CaRhO6I (P312)

CaRhO6I was derived from BaRhO6I (P312; itself a constructed crystal) by replacing Ba by Ca.

We optimised the atoms and lattice with plane-wave r2SCAN in our DFT code, keeping the symmetry. We then ran the hybrid HSE06 (VASP) on the result. For comparison we relaxed it with PBEsol (our DFT code) and the machine-learned potential MACE-MPA-0+D3(BJ).

Computing times, on virtual CPUs of a shared AMD EPYC server
Method | k-points | One run
r2SCAN (our DFT code) | 6×6×4 | 28 s on 1 CPU
PBEsol (our DFT code) | 6×6×4 | 20 s on 1 CPU
mTASK (VASP) | 6×6×4 | not given
DD-RSH-CAM (VASP) | 3×3×3 | not given
HSE06 (VASP) | 3×3×3 | not given
HSE06+BSE (VASP) | 7×7×6 | not given
MACE-MPA-0+D3(BJ) | n/a | under 1 s on 1 CPU
One run is the wall time to compute the 9-atom cell from scratch, at fixed geometry with those k-points, plus any analysis of its bands, orbitals and charges, which differs between methods. One run of DD-RSH-CAM (VASP) leaves out the run for its permittivity. The time of a method with +BSE in its name includes its semilocal bands and screening, but not the run whose gap it borrows.

Spin-orbit coupling is left out of the properties listed below, though the crystal holds I. The formation energy's elemental references include the I2 molecule.

data_CaRhO6I
_symmetry_space_group_name_H-M 'P312'
_symmetry_Int_Tables_number 149
_cell_length_a 5.178
_cell_length_b 5.178
_cell_length_c 5.003
_cell_angle_alpha 90
_cell_angle_beta 90
_cell_angle_gamma 120
loop_
_atom_site_label
_atom_site_fract_x
_atom_site_fract_y
_atom_site_fract_z
O1 0.6447 0.0166 0.2875
Rh1 0.3333 0.6667 0.5
I1 0.6667 0.3333 0.5
Ca1 0 0 0

Ca has 6 O at 2.37 Å; Rh has 6 O at 2.02 Å; I has 6 O at 1.91 Å.

At 0 K, r2SCAN finds no imaginary vibration at the zone centre.

Property | r2SCAN | HSE06 | PBEsol | MACE-MPA-0+D3(BJ)
Band gap (eV) | 2.05 | 3.27 | 1.23 | n/a
Formation energy (eV/atom) | −1.321 | n/a | −1.283 | −1.449
Volume per atom (Å³) | 12.91 | n/a | 12.87 | 13.21
Mean static permittivity | 9.3 | n/a | 11.0 | n/a
Bulk modulus (GPa) | n/a | n/a | 108 | 92
Harmonic-mean electron mass (m_e) | 0.943 | n/a | 1.092 | n/a

In r2SCAN the gap is indirect; the valence edge is mainly Rh d and O p. The hybrid DD-RSH-CAM in the program VASP disagrees on the band gap, giving 4.84 eV. Excitons were added by the Bethe-Salpeter equation (HSE06+BSE, in VASP), on r2SCAN bands moved rigidly to the gap of HSE06. In tests, such excitons' binding energies lay 10 to 90% above those of published calculations. The ions are held still. In a polar crystal their screening weakens the real binding, at times severalfold if it is well under 1 eV. HSE06's gap is often 1 to 3 eV too narrow in a wide-gap crystal, and about 1 eV in a thin film, which puts the excitons too low by as much, and an index up to 15% too high. In HSE06+BSE, the lowest direct exciton's binding energy is 1.60 eV and the lowest bright exciton's energy is 2.47 eV. The binding energy counts from the smallest direct gap, and that exciton is dark or weak.